Relaxed structures from a DFT study of these cases:
- a single Mo adatom on W(110), with half a layer of O in threefold hollows (2×1)
- a 2-atom Mo cluster on W(110), with half a layer of O in threefold hollows (2×1)
- a 3-atom Mo cluster on W(110), with half a layer of O in threefold hollows (2×1)

They can include metastable forms and reference structures, such as a clean host or a free molecule. Learned potentials proposed many of the starting structures, and made any amorphous part.

A slab (MoO8W64), relaxed in r2SCAN+rVV10 with the first 32 atoms held:
73
Lattice="10.9511 0 0 -3.6504 10.3248 0 0 0 26.4" pbc="T T F"
W 0.913 1.291 2
W 3.65 1.291 2
W 6.388 1.291 2
W 9.126 1.291 2
W 0 3.872 2
W 2.738 3.872 2
W 5.476 3.872 2
W 8.213 3.872 2
W -0.913 6.453 2
W 1.825 6.453 2
W 4.563 6.453 2
W 7.301 6.453 2
W -1.825 9.034 2
W 0.913 9.034 2
W 3.65 9.034 2
W 6.388 9.034 2
W 0 0 4.235
W 2.738 0 4.235
W 5.476 0 4.235
W 8.213 0 4.235
W -0.913 2.581 4.235
W 1.825 2.581 4.235
W 4.563 2.581 4.235
W 7.301 2.581 4.235
W -1.825 5.162 4.235
W 0.913 5.162 4.235
W 3.65 5.162 4.235
W 6.388 5.162 4.235
W -2.738 7.744 4.235
W 0 7.744 4.235
W 2.738 7.744 4.235
W 5.476 7.744 4.235
W 1.798 6.437 6.437
W 6.398 9.069 6.418
W 0.914 1.302 6.496
W 3.648 1.288 6.469
W 6.381 1.298 6.509
W 9.105 1.317 6.456
W -0.017 3.875 6.499
W 2.718 3.858 6.451
W 5.454 3.889 6.529
W 8.177 3.897 6.479
W 4.543 6.449 6.507
W -0.926 6.457 6.497
W 7.268 6.463 6.471
W -1.814 9.04 6.491
W 0.908 9.035 6.46
W 3.662 9.052 6.486
W 10.906 0.124 8.616
W 2.631 7.722 8.63
W 5.582 7.882 8.616
W 1.853 2.542 8.715
W 4.465 2.628 8.667
W 7.311 2.563 8.73
W 9.943 2.663 8.665
W 0.894 5.098 8.696
W 3.517 5.196 8.696
W 8.966 5.249 8.678
W -0.004 7.689 8.713
W 8.164 7.813 8.662
W -0.854 10.284 8.725
W 1.796 10.322 8.689
W 4.584 10.322 8.728
W 6.309 5.155 8.841
O 1.361 0.891 9.85
O 6.835 0.919 9.872
O 5.902 3.418 9.879
O 0.411 3.463 9.858
O -0.505 6.031 9.851
O -1.39 8.653 9.875
O 4.666 5.52 10.344
O 5.039 9.035 10.337
Mo 4.123 7.349 10.567

A slab (MoO8W64), relaxed in r2SCAN+rVV10 with the first 32 atoms held:
73
Lattice="10.9511 0 0 -3.6504 10.3248 0 0 0 26.4" pbc="T T F"
W 0.913 1.291 2
W 3.65 1.291 2
W 6.388 1.291 2
W 9.126 1.291 2
W 0 3.872 2
W 2.738 3.872 2
W 5.476 3.872 2
W 8.213 3.872 2
W -0.913 6.453 2
W 1.825 6.453 2
W 4.563 6.453 2
W 7.301 6.453 2
W -1.825 9.034 2
W 0.913 9.034 2
W 3.65 9.034 2
W 6.388 9.034 2
W 0 0 4.235
W 2.738 0 4.235
W 5.476 0 4.235
W 8.213 0 4.235
W -0.913 2.581 4.235
W 1.825 2.581 4.235
W 4.563 2.581 4.235
W 7.301 2.581 4.235
W -1.825 5.162 4.235
W 0.913 5.162 4.235
W 3.65 5.162 4.235
W 6.388 5.162 4.235
W -2.738 7.744 4.235
W 0 7.744 4.235
W 2.738 7.744 4.235
W 5.476 7.744 4.235
W 0.907 1.298 6.491
W 3.642 1.301 6.459
W 6.398 1.318 6.475
W 9.117 1.303 6.459
W -0.007 3.871 6.493
W 2.723 3.886 6.462
W 5.465 3.888 6.498
W 8.194 3.881 6.453
W -0.934 6.433 6.452
W 1.81 6.46 6.47
W 4.547 6.471 6.509
W 7.284 6.471 6.47
W -1.831 9.033 6.496
W 0.904 9.039 6.473
W 6.373 9.047 6.456
W 3.64 9.056 6.519
W 9.021 5.235 8.633
W 5.377 0.081 8.711
W 10.878 0.076 8.665
W 1.845 2.545 8.711
W 7.308 2.549 8.696
W 4.474 2.668 8.66
W 9.941 2.665 8.661
W 0.932 5.117 8.715
W 6.398 5.134 8.719
W 3.555 5.272 8.673
W -0.003 7.662 8.688
W 5.494 7.726 8.721
W 8.131 7.866 8.663
W -0.93 10.307 8.721
W 4.582 10.305 8.711
W 2.622 7.832 8.786
O -0.525 5.979 9.848
O 1.339 0.923 9.88
O 6.884 0.924 9.886
O 0.419 3.468 9.851
O 5.897 3.487 9.855
O 5.002 6.07 9.873
O 4.143 8.667 9.91
O -1.259 8.655 10.022
Mo 0.759 9.066 10.556

A slab (MoO8W64), relaxed in RPBE with the first 32 atoms held:
73
Lattice="10.9511 0 0 -3.6504 10.3248 0 0 0 26.4" pbc="T T F"
W 0.913 1.291 2
W 3.65 1.291 2
W 6.388 1.291 2
W 9.126 1.291 2
W 0 3.872 2
W 2.738 3.872 2
W 5.476 3.872 2
W 8.213 3.872 2
W -0.913 6.453 2
W 1.825 6.453 2
W 4.563 6.453 2
W 7.301 6.453 2
W -1.825 9.034 2
W 0.913 9.034 2
W 3.65 9.034 2
W 6.388 9.034 2
W 0 0 4.235
W 2.738 0 4.235
W 5.476 0 4.235
W 8.213 0 4.235
W -0.913 2.581 4.235
W 1.825 2.581 4.235
W 4.563 2.581 4.235
W 7.301 2.581 4.235
W -1.825 5.162 4.235
W 0.913 5.162 4.235
W 3.65 5.162 4.235
W 6.388 5.162 4.235
W -2.738 7.744 4.235
W 0 7.744 4.235
W 2.738 7.744 4.235
W 5.476 7.744 4.235
W 0.907 1.296 6.539
W 3.64 1.302 6.508
W 6.394 1.315 6.522
W 9.115 1.304 6.504
W -0.007 3.871 6.542
W 2.721 3.886 6.506
W 5.464 3.886 6.547
W 8.193 3.883 6.495
W -0.929 6.439 6.503
W 1.807 6.463 6.518
W 7.284 6.472 6.516
W -1.833 9.034 6.543
W 0.9 9.04 6.525
W 6.372 9.048 6.5
W 4.547 6.469 6.559
W 3.641 9.052 6.569
W 10.872 0.081 8.749
W 4.47 2.675 8.744
W 9.937 2.668 8.746
W 9.019 5.239 8.716
W 8.124 7.866 8.746
W 5.375 0.085 8.795
W 1.836 2.551 8.798
W 7.299 2.551 8.783
W 0.921 5.125 8.801
W 6.389 5.139 8.807
W 3.552 5.273 8.759
W -0.009 7.675 8.784
W 5.49 7.732 8.812
W -0.938 10.31 8.813
W 4.571 10.308 8.798
W 2.625 7.837 8.882
O 1.331 0.93 10.005
O 6.895 0.936 10.02
O 0.416 3.472 9.977
O 5.897 3.492 9.983
O -0.537 5.981 9.976
O 5.001 6.072 10.002
O 4.15 8.672 10.045
O -1.247 8.67 10.167
Mo 0.777 9.08 10.686

A slab (MoO8W64), relaxed in PBEsol with the first 32 atoms held:
73
Lattice="10.9511 0 0 -3.6504 10.3248 0 0 0 26.4" pbc="T T F"
W 0.913 1.291 2
W 3.65 1.291 2
W 6.388 1.291 2
W 9.126 1.291 2
W 0 3.872 2
W 2.738 3.872 2
W 5.476 3.872 2
W 8.213 3.872 2
W -0.913 6.453 2
W 1.825 6.453 2
W 4.563 6.453 2
W 7.301 6.453 2
W -1.825 9.034 2
W 0.913 9.034 2
W 3.65 9.034 2
W 6.388 9.034 2
W 0 0 4.235
W 2.738 0 4.235
W 5.476 0 4.235
W 8.213 0 4.235
W -0.913 2.581 4.235
W 1.825 2.581 4.235
W 4.563 2.581 4.235
W 7.301 2.581 4.235
W -1.825 5.162 4.235
W 0.913 5.162 4.235
W 3.65 5.162 4.235
W 6.388 5.162 4.235
W -2.738 7.744 4.235
W 0 7.744 4.235
W 2.738 7.744 4.235
W 5.476 7.744 4.235
W 9.115 1.304 6.449
W 8.192 3.883 6.442
W -0.935 6.434 6.441
W 6.373 9.048 6.445
W 0.904 1.298 6.478
W 3.642 1.302 6.453
W 6.395 1.319 6.461
W -0.009 3.871 6.479
W 2.724 3.887 6.452
W 5.462 3.888 6.486
W 1.807 6.462 6.46
W 4.546 6.472 6.496
W 7.284 6.474 6.462
W -1.833 9.034 6.484
W 0.902 9.04 6.459
W 3.64 9.055 6.505
W 10.877 0.083 8.645
W 4.476 2.68 8.641
W 9.941 2.67 8.639
W 9.02 5.24 8.611
W 8.134 7.874 8.65
W 5.383 0.092 8.687
W 1.839 2.548 8.686
W 7.299 2.551 8.671
W 0.925 5.118 8.687
W 6.389 5.138 8.694
W 3.557 5.284 8.654
W -0.013 7.66 8.662
W 5.489 7.73 8.699
W -0.939 10.311 8.698
W 4.573 10.305 8.685
W 2.624 7.845 8.764
O 0.423 3.471 9.827
O 5.907 3.492 9.836
O -0.518 5.982 9.825
O 1.34 0.927 9.858
O 6.89 0.927 9.865
O 5.011 6.073 9.854
O 4.146 8.667 9.889
O -1.246 8.667 10.008
Mo 0.754 9.073 10.515

A slab (Mo2O8W64), relaxed in r2SCAN+rVV10 with the first 32 atoms held:
74
Lattice="10.9511 0 0 -3.6504 10.3248 0 0 0 26.4" pbc="T T F"
W 0.913 1.291 2
W 3.65 1.291 2
W 6.388 1.291 2
W 9.126 1.291 2
W 0 3.872 2
W 2.738 3.872 2
W 5.476 3.872 2
W 8.213 3.872 2
W -0.913 6.453 2
W 1.825 6.453 2
W 4.563 6.453 2
W 7.301 6.453 2
W -1.825 9.034 2
W 0.913 9.034 2
W 3.65 9.034 2
W 6.388 9.034 2
W 0 0 4.235
W 2.738 0 4.235
W 5.476 0 4.235
W 8.213 0 4.235
W -0.913 2.581 4.235
W 1.825 2.581 4.235
W 4.563 2.581 4.235
W 7.301 2.581 4.235
W -1.825 5.162 4.235
W 0.913 5.162 4.235
W 3.65 5.162 4.235
W 6.388 5.162 4.235
W -2.738 7.744 4.235
W 0 7.744 4.235
W 2.738 7.744 4.235
W 5.476 7.744 4.235
W 3.645 1.315 6.443
W 8.197 3.852 6.444
W 7.284 6.437 6.439
W 0.906 9.053 6.445
W 0.91 1.298 6.495
W 6.391 1.296 6.497
W 9.12 1.29 6.466
W -0.019 3.877 6.509
W 2.709 3.886 6.473
W 5.466 3.873 6.492
W -0.913 6.464 6.496
W 1.793 6.463 6.491
W 4.56 6.456 6.493
W -1.819 9.042 6.471
W 3.651 9.038 6.499
W 6.379 9.035 6.453
W 9.001 5.209 8.633
W 2.664 7.855 8.634
W -0.834 10.319 8.637
W 5.424 0.079 8.665
W 10.889 0.051 8.668
W 7.347 2.546 8.716
W 1.836 2.552 8.716
W 4.478 2.67 8.659
W 9.979 2.655 8.688
W 6.392 5.112 8.702
W 3.57 5.231 8.668
W 5.493 7.696 8.705
W 8.146 7.786 8.652
W 4.617 10.287 8.728
W 0.918 5.141 8.809
W -0.012 7.768 8.758
O 6.836 0.898 9.865
O 0.474 3.427 9.925
O 5.903 3.455 9.855
O 4.98 6.04 9.855
O 4.105 8.623 9.862
O 1.419 0.745 9.987
O 0.719 6.45 10.403
Mo -2.064 9.066 10.649
Mo -1.153 6.563 10.711
O -2.046 7.685 11.969

A slab (Mo2O8W64), relaxed in RPBE with the first 32 atoms held:
74
Lattice="10.9511 0 0 -3.6504 10.3248 0 0 0 26.4" pbc="T T F"
W 0.913 1.291 2
W 3.65 1.291 2
W 6.388 1.291 2
W 9.126 1.291 2
W 0 3.872 2
W 2.738 3.872 2
W 5.476 3.872 2
W 8.213 3.872 2
W -0.913 6.453 2
W 1.825 6.453 2
W 4.563 6.453 2
W 7.301 6.453 2
W -1.825 9.034 2
W 0.913 9.034 2
W 3.65 9.034 2
W 6.388 9.034 2
W 0 0 4.235
W 2.738 0 4.235
W 5.476 0 4.235
W 8.213 0 4.235
W -0.913 2.581 4.235
W 1.825 2.581 4.235
W 4.563 2.581 4.235
W 7.301 2.581 4.235
W -1.825 5.162 4.235
W 0.913 5.162 4.235
W 3.65 5.162 4.235
W 6.388 5.162 4.235
W -2.738 7.744 4.235
W 0 7.744 4.235
W 2.738 7.744 4.235
W 5.476 7.744 4.235
W 0.908 1.298 6.542
W 3.642 1.313 6.489
W 6.39 1.294 6.545
W 9.12 1.29 6.512
W 2.707 3.887 6.522
W 5.466 3.872 6.542
W 8.198 3.856 6.489
W 7.285 6.44 6.484
W -0.914 6.464 6.547
W 1.792 6.463 6.536
W 4.559 6.455 6.542
W -1.821 9.039 6.523
W 3.651 9.038 6.548
W 6.379 9.035 6.5
W 0.904 9.052 6.495
W -0.019 3.876 6.559
W 5.419 0.09 8.749
W 4.476 2.672 8.745
W 9.003 5.206 8.721
W 8.142 7.777 8.744
W 2.661 7.854 8.724
W -0.844 10.322 8.727
W 10.893 0.046 8.758
W 1.829 2.563 8.804
W 7.339 2.551 8.805
W 9.978 2.655 8.774
W 6.382 5.117 8.79
W 3.56 5.242 8.752
W 5.486 7.702 8.793
W 4.611 10.292 8.815
W 0.906 5.159 8.908
W -0.017 7.775 8.862
O 6.84 0.901 9.994
O 5.901 3.459 9.985
O 4.978 6.046 9.981
O 4.101 8.627 9.989
O 1.422 0.738 10.131
O 0.476 3.433 10.056
O 0.714 6.464 10.558
Mo -2.081 9.054 10.789
Mo -1.173 6.555 10.851
O -2.097 7.665 12.126

A slab (Mo2O8W64), relaxed in PBEsol with the first 32 atoms held:
74
Lattice="10.9511 0 0 -3.6504 10.3248 0 0 0 26.4" pbc="T T F"
W 0.913 1.291 2
W 3.65 1.291 2
W 6.388 1.291 2
W 9.126 1.291 2
W 0 3.872 2
W 2.738 3.872 2
W 5.476 3.872 2
W 8.213 3.872 2
W -0.913 6.453 2
W 1.825 6.453 2
W 4.563 6.453 2
W 7.301 6.453 2
W -1.825 9.034 2
W 0.913 9.034 2
W 3.65 9.034 2
W 6.388 9.034 2
W 0 0 4.235
W 2.738 0 4.235
W 5.476 0 4.235
W 8.213 0 4.235
W -0.913 2.581 4.235
W 1.825 2.581 4.235
W 4.563 2.581 4.235
W 7.301 2.581 4.235
W -1.825 5.162 4.235
W 0.913 5.162 4.235
W 3.65 5.162 4.235
W 6.388 5.162 4.235
W -2.738 7.744 4.235
W 0 7.744 4.235
W 2.738 7.744 4.235
W 5.476 7.744 4.235
W 3.645 1.317 6.433
W 8.197 3.854 6.435
W 7.284 6.438 6.43
W 6.38 9.036 6.445
W 0.907 9.054 6.437
W 0.908 1.299 6.482
W 6.389 1.297 6.485
W 9.12 1.291 6.457
W -0.019 3.876 6.498
W 2.705 3.887 6.467
W 5.464 3.873 6.481
W -0.914 6.464 6.486
W 1.791 6.463 6.483
W 4.557 6.455 6.483
W -1.821 9.04 6.46
W 3.65 9.039 6.488
W 2.813 0 8.61
W 5.426 0.093 8.643
W 10.89 0.051 8.649
W 4.481 2.68 8.639
W 9.004 5.201 8.613
W 8.145 7.777 8.63
W 2.665 7.862 8.62
W 7.341 2.547 8.694
W 1.83 2.551 8.694
W 9.979 2.658 8.668
W 6.384 5.113 8.68
W 3.566 5.241 8.651
W 5.487 7.696 8.683
W -0.016 7.781 8.736
W 4.61 10.286 8.703
W 0.906 5.149 8.79
O 6.846 0.901 9.845
O 5.912 3.458 9.838
O 4.985 6.045 9.835
O 4.111 8.626 9.844
O 0.479 3.433 9.901
O 1.427 0.742 9.968
O 0.71 6.48 10.362
Mo -2.072 9.072 10.615
Mo -1.163 6.574 10.679
O -2.063 7.692 11.929

A slab (Mo3O8W64), relaxed in r2SCAN+rVV10 with the first 32 atoms held:
75
Lattice="10.9511 0 0 -3.6504 10.3248 0 0 0 26.4" pbc="T T F"
W 0.913 1.291 2
W 3.65 1.291 2
W 6.388 1.291 2
W 9.126 1.291 2
W 0 3.872 2
W 2.738 3.872 2
W 5.476 3.872 2
W 8.213 3.872 2
W -0.913 6.453 2
W 1.825 6.453 2
W 4.563 6.453 2
W 7.301 6.453 2
W -1.825 9.034 2
W 0.913 9.034 2
W 3.65 9.034 2
W 6.388 9.034 2
W 0 0 4.235
W 2.738 0 4.235
W 5.476 0 4.235
W 8.213 0 4.235
W -0.913 2.581 4.235
W 1.825 2.581 4.235
W 4.563 2.581 4.235
W 7.301 2.581 4.235
W -1.825 5.162 4.235
W 0.913 5.162 4.235
W 3.65 5.162 4.235
W 6.388 5.162 4.235
W -2.738 7.744 4.235
W 0 7.744 4.235
W 2.738 7.744 4.235
W 5.476 7.744 4.235
W 3.647 1.314 6.441
W 7.284 6.435 6.44
W -1.82 9.055 6.445
W 0.916 9.056 6.446
W 0.907 1.314 6.492
W 6.392 1.29 6.496
W 9.122 1.289 6.461
W -0.02 3.883 6.52
W 2.706 3.901 6.508
W 5.461 3.855 6.472
W 8.198 3.853 6.455
W -0.911 6.448 6.502
W 4.543 6.448 6.5
W 1.792 6.466 6.495
W 3.645 9.038 6.498
W 6.384 9.034 6.458
W 2.797 0.021 8.613
W 8.158 7.77 8.62
W 10.917 0.047 8.668
W 5.413 0.077 8.664
W 1.85 2.539 8.715
W 7.341 2.519 8.709
W 4.491 2.661 8.651
W 9.98 2.653 8.676
W 6.405 5.07 8.686
W 9.026 5.222 8.732
W 3.574 5.288 8.676
W 5.461 7.685 8.696
W -0.023 7.822 8.711
W 2.657 7.818 8.694
W 4.625 10.278 8.717
W 0.954 5.159 8.947
O 6.838 0.877 9.856
O 0.45 3.301 9.907
O 5.903 3.41 9.863
O 4.097 8.656 9.872
O 1.446 0.73 10.037
O 5.244 6.075 10.065
Mo 7.19 6.685 10.649
Mo -2.084 9.067 10.616
Mo -0.868 6.49 10.736
O 0.698 5.576 10.91
O -2.287 7.433 11.787

A slab (Mo3O8W64), relaxed in RPBE with the first 32 atoms held:
75
Lattice="10.9511 0 0 -3.6504 10.3248 0 0 0 26.4" pbc="T T F"
W 0.913 1.291 2
W 3.65 1.291 2
W 6.388 1.291 2
W 9.126 1.291 2
W 0 3.872 2
W 2.738 3.872 2
W 5.476 3.872 2
W 8.213 3.872 2
W -0.913 6.453 2
W 1.825 6.453 2
W 4.563 6.453 2
W 7.301 6.453 2
W -1.825 9.034 2
W 0.913 9.034 2
W 3.65 9.034 2
W 6.388 9.034 2
W 0 0 4.235
W 2.738 0 4.235
W 5.476 0 4.235
W 8.213 0 4.235
W -0.913 2.581 4.235
W 1.825 2.581 4.235
W 4.563 2.581 4.235
W 7.301 2.581 4.235
W -1.825 5.162 4.235
W 0.913 5.162 4.235
W 3.65 5.162 4.235
W 6.388 5.162 4.235
W -2.738 7.744 4.235
W 0 7.744 4.235
W 2.738 7.744 4.235
W 5.476 7.744 4.235
W 0.904 1.312 6.534
W 3.645 1.313 6.482
W 6.391 1.29 6.544
W 9.12 1.29 6.505
W 5.465 3.858 6.52
W 8.196 3.858 6.505
W 7.285 6.438 6.492
W 1.788 6.468 6.535
W 4.545 6.451 6.541
W 3.646 9.037 6.547
W 6.385 9.034 6.507
W -1.823 9.052 6.494
W 0.913 9.055 6.492
W -0.022 3.885 6.568
W 2.705 3.9 6.551
W -0.916 6.45 6.554
W 2.789 0.031 8.699
W 5.409 0.083 8.747
W 4.49 2.663 8.731
W 3.554 5.278 8.735
W 8.16 7.772 8.721
W 10.917 0.049 8.753
W 7.329 2.528 8.797
W 1.838 2.55 8.791
W 9.979 2.65 8.758
W 6.394 5.085 8.782
W 9.028 5.221 8.834
W 5.452 7.68 8.783
W -0.025 7.828 8.804
W 2.658 7.813 8.778
W 4.619 10.284 8.802
W 0.94 5.172 9.043
O 6.839 0.88 9.982
O 0.446 3.297 10.031
O 5.889 3.413 9.993
O 4.093 8.66 9.995
O 1.445 0.719 10.187
O 5.31 6.113 10.242
Mo 7.236 6.698 10.799
Mo -2.07 9.069 10.755
Mo -0.841 6.497 10.876
O 0.742 5.586 11.048
O -2.252 7.451 11.977

A slab (Mo3O8W64), relaxed in PBEsol with the first 32 atoms held:
75
Lattice="10.9511 0 0 -3.6504 10.3248 0 0 0 26.4" pbc="T T F"
W 0.913 1.291 2
W 3.65 1.291 2
W 6.388 1.291 2
W 9.126 1.291 2
W 0 3.872 2
W 2.738 3.872 2
W 5.476 3.872 2
W 8.213 3.872 2
W -0.913 6.453 2
W 1.825 6.453 2
W 4.563 6.453 2
W 7.301 6.453 2
W -1.825 9.034 2
W 0.913 9.034 2
W 3.65 9.034 2
W 6.388 9.034 2
W 0 0 4.235
W 2.738 0 4.235
W 5.476 0 4.235
W 8.213 0 4.235
W -0.913 2.581 4.235
W 1.825 2.581 4.235
W 4.563 2.581 4.235
W 7.301 2.581 4.235
W -1.825 5.162 4.235
W 0.913 5.162 4.235
W 3.65 5.162 4.235
W 6.388 5.162 4.235
W -2.738 7.744 4.235
W 0 7.744 4.235
W 2.738 7.744 4.235
W 5.476 7.744 4.235
W 3.647 1.316 6.429
W 9.121 1.29 6.45
W 8.195 3.855 6.446
W 7.283 6.435 6.427
W 6.383 9.034 6.45
W -1.821 9.056 6.431
W 0.915 9.057 6.436
W 0.904 1.313 6.475
W 6.391 1.29 6.481
W -0.02 3.885 6.508
W 2.704 3.902 6.501
W 5.459 3.856 6.46
W -0.911 6.448 6.489
W 4.541 6.448 6.486
W 1.79 6.466 6.486
W 3.643 9.037 6.486
W 2.796 0.026 8.592
W 5.414 0.084 8.644
W 10.918 0.051 8.648
W 4.489 2.667 8.625
W 8.16 7.771 8.592
W 1.835 2.534 8.686
W 7.33 2.52 8.684
W 9.979 2.654 8.654
W 6.396 5.069 8.665
W 9.021 5.218 8.71
W 3.574 5.298 8.66
W 5.454 7.686 8.675
W -0.025 7.831 8.688
W 2.656 7.825 8.674
W 4.621 10.281 8.693
W 0.943 5.166 8.919
O 6.845 0.878 9.835
O 5.905 3.411 9.843
O 4.101 8.658 9.849
O 0.454 3.314 9.881
O 1.445 0.715 10.023
O 5.264 6.09 10.054
Mo 7.201 6.689 10.614
Mo -2.084 9.062 10.584
Mo -0.875 6.495 10.701
O 0.69 5.583 10.877
O -2.287 7.435 11.751
